Relaxed structures: I41/amd Sn(100) on P-4m2 AlInP2(100) [zincblende (110)]

5 cells of Sn(100) on 4 of AlInP2(100), with [010] along [001]; the film is strained by +0.4% and −2.5% in the plane and +1.0% along its normal. The learned potential PET-MAD placed the film on the substrate, for up to three pairs of terminations. DFT then relaxed up to 6 Å on each side of the interface, with the rest of the substrate held and the rest of the film rigid, and the same atoms of each slab alone.

The interface (Al20In20P40Sn40), relaxed in r2SCAN+rVV10:
120
Lattice="0 5.688 0 -15.9985 0 0 0 0 43.2" pbc="T T F"
P -12.002 1.447 6.665
P -8.002 1.447 6.665
P -4.002 1.447 6.665
P -0.003 1.447 6.665
Al -14.001 2.474 7.339
Al -10.001 2.474 7.339
Al -6.002 2.474 7.339
Al -2.002 2.474 7.339
In -15.997 0.021 8.79
In -11.997 0.021 8.79
In -7.998 0.021 8.79
In -3.998 0.021 8.79
P -13.998 4.163 8.957
P -9.999 4.163 8.957
P -5.999 4.163 8.957
P -1.999 4.163 8.957
P -11.998 1.526 10.877
P -7.998 1.526 10.877
P -3.999 1.526 10.877
P 0.001 1.526 10.877
Al -13.997 2.829 10.934
Al -9.998 2.829 10.934
Al -5.998 2.829 10.934
Al -1.998 2.829 10.934
In -11.999 0 12.906
In -7.999 0 12.906
In -4 0 12.906
In 0 0 12.906
P -13.999 4.138 12.906
P -9.999 4.138 12.906
P -5.999 4.138 12.906
P -2 4.138 12.906
P -11.999 1.55 14.906
P -7.999 1.55 14.906
P -4 1.55 14.906
P 0 1.55 14.906
Al -13.999 2.844 14.906
Al -9.999 2.844 14.906
Al -5.999 2.844 14.906
Al -2 2.844 14.906
In -11.999 0 16.906
In -7.999 0 16.906
In -4 0 16.906
In 0 0 16.906
P -13.999 4.138 16.906
P -9.999 4.138 16.906
P -5.999 4.138 16.906
P -2 4.138 16.906
P -11.999 1.55 18.905
P -7.999 1.55 18.905
P -4 1.55 18.905
P 0 1.55 18.905
Al -13.999 2.844 18.905
Al -9.999 2.844 18.905
Al -5.999 2.844 18.905
Al -2 2.844 18.905
In -4.025 0.004 20.921
P -13.99 4.143 20.88
P -9.971 4.131 20.916
P -6.018 4.135 20.921
P -2.011 4.159 20.875
In -15.994 5.668 20.88
In -11.976 5.666 20.892
In -7.994 0.038 20.962
P -15.996 1.561 22.849
Al -1.978 2.848 22.846
P -12.008 1.563 22.867
P -3.99 1.606 22.902
Al -14.006 2.829 22.855
Al -10.011 2.841 22.931
P -7.993 1.56 23.025
Al -5.994 2.885 22.96
P -14.03 4.065 24.843
P -1.946 4.102 24.823
In -15.973 5.671 24.79
In -12.066 5.65 24.787
In -3.881 0.056 24.873
P -10.094 4.068 24.937
P -5.921 4.214 24.933
In -8.069 5.637 25.023
Sn -5.067 3.572 27.439
Sn -1.764 3.601 27.442
Sn -15.653 0.877 27.53
Sn -12.39 0.916 27.522
Sn -14.419 3.634 27.483
Sn -11.108 3.672 27.526
Sn -2.861 0.813 27.554
Sn -9.188 0.874 27.628
Sn -6.064 0.769 27.815
Sn -8.063 3.634 28.006
Sn -15.917 0.829 30.459
Sn -12.666 0.807 30.462
Sn -3.157 0.847 30.479
Sn -9.476 0.799 30.576
Sn -13.93 3.646 30.592
Sn -10.746 3.644 30.62
Sn -4.342 3.688 30.611
Sn -1.146 3.668 30.599
Sn -6.313 0.842 30.675
Sn -7.438 3.68 30.76
Sn -15.458 0.82 33.592
Sn -12.258 0.82 33.592
Sn -9.059 0.82 33.592
Sn -5.859 0.82 33.592
Sn -2.659 0.82 33.592
Sn -14.297 3.667 33.593
Sn -11.097 3.667 33.593
Sn -7.898 3.667 33.593
Sn -4.698 3.667 33.593
Sn -1.498 3.667 33.593
Sn -15.827 0.824 36.558
Sn -12.628 0.824 36.558
Sn -9.428 0.824 36.558
Sn -6.228 0.824 36.558
Sn -3.029 0.824 36.558
Sn -13.92 3.668 36.558
Sn -10.72 3.668 36.558
Sn -7.521 3.668 36.558
Sn -4.321 3.668 36.558
Sn -1.121 3.668 36.558

The strained slab of I41/amd Sn(100) alone (Sn40), relaxed in r2SCAN+rVV10:
40
Lattice="0 5.688 0 -15.9985 0 0 0 0 22.4" pbc="T T F"
Sn -15.817 0.816 6.778
Sn -12.618 0.816 6.778
Sn -9.418 0.816 6.777
Sn -6.218 0.817 6.777
Sn -3.018 0.817 6.778
Sn -13.972 3.66 6.776
Sn -10.773 3.66 6.777
Sn -7.573 3.66 6.777
Sn -4.373 3.66 6.777
Sn -1.174 3.66 6.777
Sn -15.779 0.817 9.701
Sn -12.58 0.817 9.702
Sn -9.38 0.817 9.701
Sn -6.18 0.817 9.701
Sn -2.981 0.817 9.701
Sn -14.01 3.661 9.7
Sn -10.81 3.661 9.701
Sn -7.61 3.661 9.701
Sn -4.411 3.661 9.701
Sn -1.211 3.661 9.701
Sn -15.477 0.814 12.681
Sn -12.277 0.814 12.681
Sn -9.077 0.814 12.681
Sn -5.878 0.814 12.681
Sn -2.678 0.814 12.681
Sn -14.316 3.661 12.682
Sn -11.116 3.661 12.682
Sn -7.916 3.661 12.682
Sn -4.717 3.661 12.682
Sn -1.517 3.661 12.682
Sn -15.846 0.819 15.647
Sn -12.646 0.819 15.647
Sn -9.447 0.819 15.647
Sn -6.247 0.819 15.647
Sn -3.047 0.819 15.647
Sn -13.939 3.663 15.647
Sn -10.739 3.663 15.647
Sn -7.539 3.663 15.647
Sn -4.34 3.663 15.647
Sn -1.14 3.663 15.647
